Relaxed structures: P63/mmc Hf2S(0001) on Fm-3m MgO(100)

7 cells of Hf2S(0001) on 8 of MgO(100), with [1-100] along [011]; the film is strained by +1.5% and +0.5% in the plane and −0.7% along its normal. The learned potential PET-MAD placed the film on the substrate, for up to three pairs of terminations. DFT then relaxed up to 6 Å on each side of the interface, with the rest of the substrate held and the rest of the film rigid, and the same atoms of each slab alone.

The interface (28 Hf, 72 Mg, 72 O and 14 S atoms), relaxed in r2SCAN+rVV10:
186
Lattice="-5.9181 0 0 -2.9591 -11.8363 0 0 0 43.2" pbc="T T F"
O -7.4 -10.357 7.101
O -4.441 -10.357 7.101
Mg -5.921 -8.878 7.116
Mg -2.962 -8.878 7.116
O -7.4 -7.398 7.101
O -4.441 -7.398 7.101
Mg -5.921 -5.918 7.116
Mg -2.962 -5.918 7.116
O -4.441 -4.439 7.101
O -1.482 -4.439 7.101
Mg -5.921 -2.959 7.116
Mg -2.962 -2.959 7.116
O -4.441 -1.48 7.101
O -1.482 -1.48 7.101
Mg -2.962 0 7.116
Mg -0.003 0 7.116
Mg -7.4 -10.357 9.205
Mg -4.441 -10.357 9.205
O -5.921 -8.878 9.223
O -2.962 -8.878 9.223
Mg -7.4 -7.398 9.205
Mg -4.441 -7.398 9.205
O -5.921 -5.919 9.223
O -2.962 -5.919 9.223
Mg -4.441 -4.439 9.205
Mg -1.482 -4.439 9.205
O -5.921 -2.96 9.223
O -2.962 -2.96 9.223
Mg -4.441 -1.48 9.205
Mg -1.482 -1.48 9.205
O -2.962 -0.001 9.223
O -0.003 -0.001 9.223
O -7.399 -10.357 11.317
O -4.44 -10.357 11.317
Mg -5.92 -8.878 11.299
Mg -2.961 -8.878 11.299
O -7.399 -7.398 11.317
O -4.44 -7.398 11.317
Mg -5.92 -5.919 11.299
Mg -2.961 -5.919 11.299
O -4.44 -4.439 11.317
O -1.481 -4.439 11.317
Mg -5.92 -2.959 11.299
Mg -2.961 -2.959 11.299
O -4.44 -1.48 11.317
O -1.481 -1.48 11.317
Mg -2.961 0 11.299
Mg -0.002 0 11.299
Mg -7.398 -10.357 13.399
Mg -4.439 -10.357 13.399
O -5.918 -8.877 13.399
O -2.959 -8.877 13.399
Mg -7.398 -7.398 13.399
Mg -4.439 -7.398 13.399
O -5.918 -5.918 13.399
O -2.959 -5.918 13.399
Mg -4.439 -4.439 13.399
Mg -1.48 -4.439 13.399
O -5.918 -2.959 13.399
O -2.959 -2.959 13.399
Mg -4.439 -1.48 13.399
Mg -1.48 -1.48 13.399
O -2.959 0 13.399
O 0 0 13.399
O -7.398 -10.357 15.492
O -4.439 -10.357 15.492
Mg -5.918 -8.877 15.492
Mg -2.959 -8.877 15.492
O -7.398 -7.398 15.492
O -4.439 -7.398 15.492
Mg -5.918 -5.918 15.492
Mg -2.959 -5.918 15.492
O -4.439 -4.439 15.492
O -1.48 -4.439 15.492
Mg -5.918 -2.959 15.492
Mg -2.959 -2.959 15.492
O -4.439 -1.48 15.492
O -1.48 -1.48 15.492
Mg -2.959 0 15.492
Mg 0 0 15.492
Mg -7.398 -10.357 17.584
Mg -4.439 -10.357 17.584
O -5.918 -8.877 17.584
O -2.959 -8.877 17.584
Mg -7.398 -7.398 17.584
Mg -4.439 -7.398 17.584
O -5.918 -5.918 17.584
O -2.959 -5.918 17.584
Mg -4.439 -4.439 17.584
Mg -1.48 -4.439 17.584
O -5.918 -2.959 17.584
O -2.959 -2.959 17.584
Mg -4.439 -1.48 17.584
Mg -1.48 -1.48 17.584
O -2.959 0 17.584
O 0 0 17.584
O -7.395 -10.357 19.677
O -4.434 -10.357 19.669
Mg -5.912 -8.874 19.678
Mg -2.959 -8.873 19.678
O -7.396 -7.393 19.688
O -4.438 -7.388 19.681
Mg -5.918 -5.914 19.689
Mg -2.959 -5.916 19.691
O -4.439 -4.437 19.695
O -1.48 -4.441 19.695
Mg -5.919 -2.962 19.691
Mg -2.959 -2.964 19.689
O -4.437 -1.485 19.689
O -1.478 -1.49 19.681
Mg -5.918 -0.005 19.678
Mg -2.953 -0.004 19.677
Mg -7.384 -10.357 21.759
Mg -4.433 -10.357 21.755
O -5.892 -8.875 21.763
O -2.971 -8.871 21.763
Mg -7.389 -7.41 21.789
Mg -4.442 -7.39 21.782
O -5.919 -5.909 21.805
O -2.964 -5.917 21.811
Mg -4.443 -4.431 21.811
Mg -1.484 -4.448 21.811
O -5.923 -2.962 21.812
O -2.959 -2.969 21.805
Mg -4.43 -1.469 21.789
Mg -1.483 -1.489 21.783
O -2.932 -0.004 21.763
O -0.012 -0.007 21.764
Mg -8.861 -11.823 23.842
O -7.373 -10.358 23.769
Mg -2.944 -8.892 23.841
Mg -5.903 -11.8 23.881
O -4.413 -10.359 23.916
Mg -5.903 -8.915 23.884
O -7.378 -7.47 23.872
O -4.457 -7.362 23.903
Mg -2.963 -5.957 23.92
Mg -5.927 -5.943 23.917
Mg -5.92 -2.922 23.921
Mg -2.969 -2.937 23.918
O -1.498 -1.517 23.905
O -4.417 -1.409 23.872
O -1.498 -4.508 23.962
O -4.455 -4.373 23.958
Hf -4.078 -10.359 26.292
Hf -4.383 -7.243 26.331
Hf -1.419 -1.646 26.33
Hf -7.522 -8.189 26.375
Hf -1.547 -4.901 26.364
Hf -4.512 -3.979 26.368
Hf -4.563 -0.69 26.376
Hf -6.321 -10.358 28.524
Hf -6.303 -6.867 28.709
Hf -3.341 -2.015 28.709
Hf -3.359 -8.671 28.793
Hf -3.351 -5.359 28.755
Hf -6.311 -3.524 28.758
Hf -0.398 -0.212 28.793
S -8.236 -10.359 30.447
S -5.363 -8.683 30.414
S -2.403 -0.199 30.414
S -2.337 -6.983 30.483
S -5.316 -5.269 30.477
S -2.357 -3.614 30.478
S -5.295 -1.899 30.483
Hf -6.308 -10.359 32.195
Hf -3.349 -8.668 32.195
Hf -6.308 -6.978 32.195
Hf -3.349 -5.287 32.195
Hf -6.308 -3.596 32.195
Hf -3.349 -1.905 32.195
Hf -0.39 -0.214 32.195
Hf -4.346 -10.362 34.598
Hf -7.305 -8.671 34.598
Hf -4.346 -6.98 34.598
Hf -1.387 -5.289 34.598
Hf -4.346 -3.598 34.598
Hf -1.387 -1.907 34.598
Hf -4.346 -0.216 34.598
S -8.304 -10.365 36.114
S -5.345 -8.674 36.114
S -2.385 -6.983 36.114
S -5.345 -5.293 36.114
S -2.385 -3.602 36.114
S -5.345 -1.911 36.114
S -2.385 -0.22 36.114

The strained slab of P63/mmc Hf2S(0001) alone (28 Hf and 14 S atoms), relaxed in r2SCAN+rVV10:
42
Lattice="-5.9181 0 0 -2.9591 -11.8363 0 0 0 23.04" pbc="T T F"
Hf -4.332 -10.365 6.644
Hf -7.291 -8.674 6.644
Hf -4.332 -6.984 6.644
Hf -1.373 -5.293 6.644
Hf -4.332 -3.602 6.644
Hf -1.373 -1.911 6.644
Hf -4.332 -0.22 6.644
Hf -6.292 -10.364 8.956
Hf -3.333 -8.674 8.956
Hf -6.292 -6.983 8.956
Hf -3.333 -5.292 8.956
Hf -6.292 -3.601 8.956
Hf -3.333 -1.91 8.956
Hf -0.374 -0.219 8.956
S -8.258 -10.365 10.718
S -5.299 -8.674 10.718
S -2.34 -6.983 10.718
S -5.299 -5.292 10.718
S -2.34 -3.601 10.718
S -5.299 -1.91 10.718
S -2.34 -0.22 10.718
Hf -6.293 -10.364 12.461
Hf -3.334 -8.674 12.461
Hf -6.293 -6.983 12.461
Hf -3.334 -5.292 12.461
Hf -6.293 -3.601 12.461
Hf -3.334 -1.91 12.461
Hf -0.375 -0.219 12.461
Hf -4.331 -10.367 14.864
Hf -7.29 -8.676 14.864
Hf -4.33 -6.985 14.864
Hf -1.371 -5.294 14.864
Hf -4.33 -3.603 14.864
Hf -1.371 -1.912 14.864
Hf -4.33 -0.221 14.864
S -8.288 -10.37 16.381
S -5.329 -8.679 16.381
S -2.37 -6.989 16.381
S -5.329 -5.298 16.381
S -2.37 -3.607 16.381
S -5.329 -1.916 16.381
S -2.37 -0.225 16.381

The interface (28 Hf, 72 Mg, 72 O and 14 S atoms), relaxed in r2SCAN+rVV10:
186
Lattice="-5.9181 0 0 -2.9591 -11.8363 0 0 0 43.2" pbc="T T F"
O -7.4 -10.357 6.933
O -4.441 -10.357 6.933
Mg -5.921 -8.878 6.949
Mg -2.962 -8.878 6.949
O -7.4 -7.398 6.933
O -4.441 -7.398 6.933
Mg -5.921 -5.918 6.949
Mg -2.962 -5.918 6.949
O -4.441 -4.439 6.933
O -1.482 -4.439 6.933
Mg -5.921 -2.959 6.949
Mg -2.962 -2.959 6.949
O -4.441 -1.48 6.933
O -1.482 -1.48 6.933
Mg -2.962 0 6.949
Mg -0.003 0 6.949
Mg -7.4 -10.357 9.037
Mg -4.441 -10.357 9.037
Mg -7.4 -7.398 9.037
Mg -4.441 -7.398 9.037
Mg -4.441 -4.439 9.037
Mg -1.482 -4.439 9.037
Mg -4.441 -1.48 9.037
Mg -1.482 -1.48 9.037
O -5.921 -8.878 9.056
O -2.962 -8.878 9.056
O -5.921 -5.919 9.056
O -2.962 -5.919 9.056
O -5.921 -2.96 9.056
O -2.962 -2.96 9.056
O -2.962 -0.001 9.056
O -0.003 -0.001 9.056
O -7.399 -10.357 11.149
O -4.44 -10.357 11.149
Mg -5.92 -8.878 11.131
Mg -2.961 -8.878 11.131
O -7.399 -7.398 11.149
O -4.44 -7.398 11.149
Mg -5.92 -5.919 11.131
Mg -2.961 -5.919 11.131
O -4.44 -4.439 11.149
O -1.481 -4.439 11.149
Mg -5.92 -2.959 11.131
Mg -2.961 -2.959 11.131
O -4.44 -1.48 11.149
O -1.481 -1.48 11.149
Mg -2.961 0 11.131
Mg -0.002 0 11.131
Mg -7.398 -10.357 13.231
Mg -4.439 -10.357 13.231
O -5.918 -8.877 13.231
O -2.959 -8.877 13.231
Mg -7.398 -7.398 13.231
Mg -4.439 -7.398 13.231
O -5.918 -5.918 13.231
O -2.959 -5.918 13.231
Mg -4.439 -4.439 13.231
Mg -1.48 -4.439 13.231
O -5.918 -2.959 13.231
O -2.959 -2.959 13.231
Mg -4.439 -1.48 13.231
Mg -1.48 -1.48 13.231
O -2.959 0 13.231
O 0 0 13.231
O -7.398 -10.357 15.324
O -4.439 -10.357 15.324
Mg -5.918 -8.877 15.324
Mg -2.959 -8.877 15.324
O -7.398 -7.398 15.324
O -4.439 -7.398 15.324
Mg -5.918 -5.918 15.324
Mg -2.959 -5.918 15.324
O -4.439 -4.439 15.324
O -1.48 -4.439 15.324
Mg -5.918 -2.959 15.324
Mg -2.959 -2.959 15.324
O -4.439 -1.48 15.324
O -1.48 -1.48 15.324
Mg -2.959 0 15.324
Mg 0 0 15.324
Mg -7.398 -10.357 17.416
Mg -4.439 -10.357 17.416
O -5.918 -8.877 17.416
O -2.959 -8.877 17.416
Mg -7.398 -7.398 17.416
Mg -4.439 -7.398 17.416
O -5.918 -5.918 17.416
O -2.959 -5.918 17.416
Mg -4.439 -4.439 17.416
Mg -1.48 -4.439 17.416
O -5.918 -2.959 17.416
O -2.959 -2.959 17.416
Mg -4.439 -1.48 17.416
Mg -1.48 -1.48 17.416
O -2.959 0 17.416
O 0 0 17.416
O -7.398 -10.357 19.513
O -4.439 -10.357 19.513
Mg -5.918 -8.877 19.518
Mg -2.959 -8.877 19.517
O -7.398 -7.398 19.513
O -4.439 -7.398 19.513
Mg -5.918 -5.918 19.517
Mg -2.959 -5.918 19.518
O -4.439 -4.439 19.513
O -1.479 -4.439 19.513
Mg -5.918 -2.959 19.517
Mg -2.959 -2.959 19.518
O -4.439 -1.48 19.513
O -1.479 -1.48 19.513
Mg -2.959 0 19.518
Mg 0 0 19.517
Mg -7.399 -10.356 21.622
Mg -4.437 -10.357 21.622
O -5.918 -8.877 21.609
O -2.959 -8.877 21.61
Mg -7.397 -7.397 21.622
Mg -4.439 -7.398 21.622
O -5.918 -5.918 21.61
O -2.959 -5.918 21.608
Mg -4.44 -4.439 21.622
Mg -1.477 -4.439 21.622
O -5.917 -2.959 21.61
O -2.96 -2.959 21.608
Mg -4.441 -1.479 21.622
Mg -1.477 -1.48 21.622
O -5.917 0 21.61
O -2.96 0 21.608
O -7.397 -10.355 23.72
O -4.438 -10.359 23.716
Mg -5.917 -8.879 23.718
Mg -2.959 -8.875 23.722
O -7.397 -7.395 23.718
O -4.438 -7.4 23.719
Mg -5.918 -5.92 23.726
Mg -2.958 -5.917 23.713
O -4.438 -4.44 23.721
O -1.479 -4.437 23.715
Mg -5.918 -2.96 23.731
Mg -2.958 -2.959 23.707
O -4.438 -1.479 23.721
O -1.479 -1.48 23.715
Mg -2.958 -0.001 23.71
Mg 0 0.001 23.729
S -2.91 -11.504 26.599
S -5.872 -9.796 26.6
S -2.912 -8.126 26.599
S -5.87 -6.415 26.598
S -2.912 -4.74 26.603
S -5.868 -3.041 26.599
S -2.912 -1.349 26.604
Hf -6.866 -11.497 28.119
Hf -3.912 -9.814 28.124
Hf -6.87 -8.113 28.121
Hf -3.909 -6.432 28.12
Hf -6.871 -4.733 28.128
Hf -3.906 -3.046 28.119
Hf -0.953 -1.356 28.129
Hf -4.915 -11.501 30.578
Hf -7.872 -9.811 30.579
Hf -4.914 -8.118 30.578
Hf -1.956 -6.429 30.578
Hf -4.912 -4.737 30.579
Hf -1.956 -3.047 30.579
Hf -4.911 -1.356 30.58
S -2.949 -11.502 32.32
S -5.907 -9.811 32.32
S -2.949 -8.12 32.32
S -5.907 -6.429 32.32
S -2.949 -4.738 32.32
S -5.907 -3.047 32.32
S -2.948 -1.356 32.32
Hf -4.912 -11.501 34.072
Hf -7.871 -9.81 34.072
Hf -4.912 -8.119 34.072
Hf -1.953 -6.428 34.072
Hf -4.912 -4.737 34.072
Hf -1.953 -3.046 34.072
Hf -4.912 -1.355 34.072
Hf -6.876 -11.507 36.361
Hf -3.917 -9.816 36.361
Hf -6.876 -8.125 36.361
Hf -3.917 -6.434 36.361
Hf -6.876 -4.743 36.361
Hf -3.917 -3.052 36.361
Hf -0.958 -1.361 36.361

The strained slab of P63/mmc Hf2S(0001) alone (28 Hf and 14 S atoms), relaxed in r2SCAN+rVV10:
42
Lattice="-5.9181 0 0 -2.9591 -11.8363 0 0 0 23.04" pbc="T T F"
S -2.902 -11.495 6.624
S -5.86 -9.804 6.624
S -2.902 -8.113 6.624
S -5.861 -6.422 6.624
S -2.902 -4.731 6.624
S -5.861 -3.04 6.624
S -2.902 -1.35 6.624
Hf -6.865 -11.498 8.133
Hf -3.906 -9.807 8.134
Hf -6.865 -8.116 8.133
Hf -3.906 -6.426 8.134
Hf -6.865 -4.735 8.134
Hf -3.906 -3.044 8.134
Hf -0.947 -1.353 8.133
Hf -4.913 -11.5 10.61
Hf -7.872 -9.809 10.61
Hf -4.913 -8.119 10.61
Hf -1.954 -6.428 10.61
Hf -4.913 -4.737 10.61
Hf -1.954 -3.046 10.61
Hf -4.913 -1.355 10.61
S -2.948 -11.501 12.343
S -5.907 -9.81 12.343
S -2.948 -8.119 12.343
S -5.907 -6.428 12.343
S -2.948 -4.737 12.343
S -5.907 -3.046 12.343
S -2.948 -1.355 12.343
Hf -4.912 -11.5 14.095
Hf -7.871 -9.809 14.095
Hf -4.912 -8.118 14.095
Hf -1.953 -6.427 14.095
Hf -4.912 -4.736 14.095
Hf -1.953 -3.045 14.095
Hf -4.912 -1.354 14.095
Hf -6.876 -11.506 16.384
Hf -3.917 -9.815 16.384
Hf -6.876 -8.124 16.384
Hf -3.917 -6.433 16.384
Hf -6.876 -4.742 16.384
Hf -3.917 -3.051 16.384
Hf -0.958 -1.36 16.384
